Relaxed surfaces of V2Mg4O9 (P-3c1)

Miller indices refer to the conventional cell with roughly a = 5.0 Å, c = 13.8 Å. A slab's termination, or an adsorbate's site, needn't be the most stable one. Unless it was free, the lattice is the bulk crystal's, which may come from another functional.

A (0001) slab with H added as an adsorbate (1 H, 8 Mg, 18 O and 4 V atoms, net moment 1 μB), relaxed in r2SCAN+U with the first 10 atoms held:
31
Lattice="5.0277 0 0 -2.5138 4.3541 0 0 0 27.5974" pbc="T T F"
O 1.55 0.139 6.929
O 4.119 1.287 6.927
O 1.84 2.934 6.929
Mg -0.011 2.907 7.42
V 5.016 0.002 7.588
Mg 2.504 1.452 8.221
O 0.648 1.32 9.099
O -1.702 3.123 9.099
O 1.027 4.261 9.094
Mg -0.003 2.902 10.121
V 2.514 4.346 10.483
O -0.668 1.411 11.371
O 1.621 3.06 11.354
O -0.955 4.237 11.363
Mg 2.53 1.451 12.216
Mg -0.036 2.882 12.873
O 3.176 2.851 13.713
O 3.347 0.068 13.783
O 0.839 1.302 13.857
V 2.466 4.329 14.577
Mg 2.551 1.461 14.971
O 1.968 3.04 16.141
O 1.626 0.154 16.235
O 4.204 1.264 16.238
Mg 0.134 2.931 16.934
V 0.274 0.098 17.471
Mg 2.658 1.54 17.602
O 0.787 1.492 18.303
O 0.98 4.281 18.344
O -1.608 3.157 18.367
H 0.971 3.879 19.215

A (0001) slab (8 Mg, 18 O and 4 V atoms), relaxed in r2SCAN+U with the first 10 atoms held:
30
Lattice="5.0277 0 0 -2.5138 4.3541 0 0 0 27.5974" pbc="T T F"
O 1.55 0.139 6.929
O 4.119 1.287 6.927
O 1.84 2.934 6.929
Mg -0.011 2.907 7.42
V 5.016 0.002 7.588
Mg 2.504 1.452 8.221
O 0.648 1.32 9.099
O -1.702 3.123 9.099
O 1.027 4.261 9.094
Mg -0.003 2.902 10.121
V 0.001 0.001 10.483
O -0.679 1.413 11.361
O 1.62 3.065 11.359
O -0.954 4.233 11.359
Mg 2.511 1.455 12.208
Mg 0.003 2.9 12.891
O 3.468 0.123 13.74
O 0.894 1.291 13.74
O 3.193 2.944 13.738
V 5.025 0.001 14.617
Mg 2.516 1.455 14.975
O 1.488 0.099 16.007
O 4.214 1.237 16.001
O 1.867 3.039 15.999
Mg 0.009 2.907 16.881
V 0.012 0.004 17.514
Mg 2.525 1.451 17.668
O 0.675 1.425 18.171
O -1.607 3.07 18.172
O 0.963 4.22 18.171
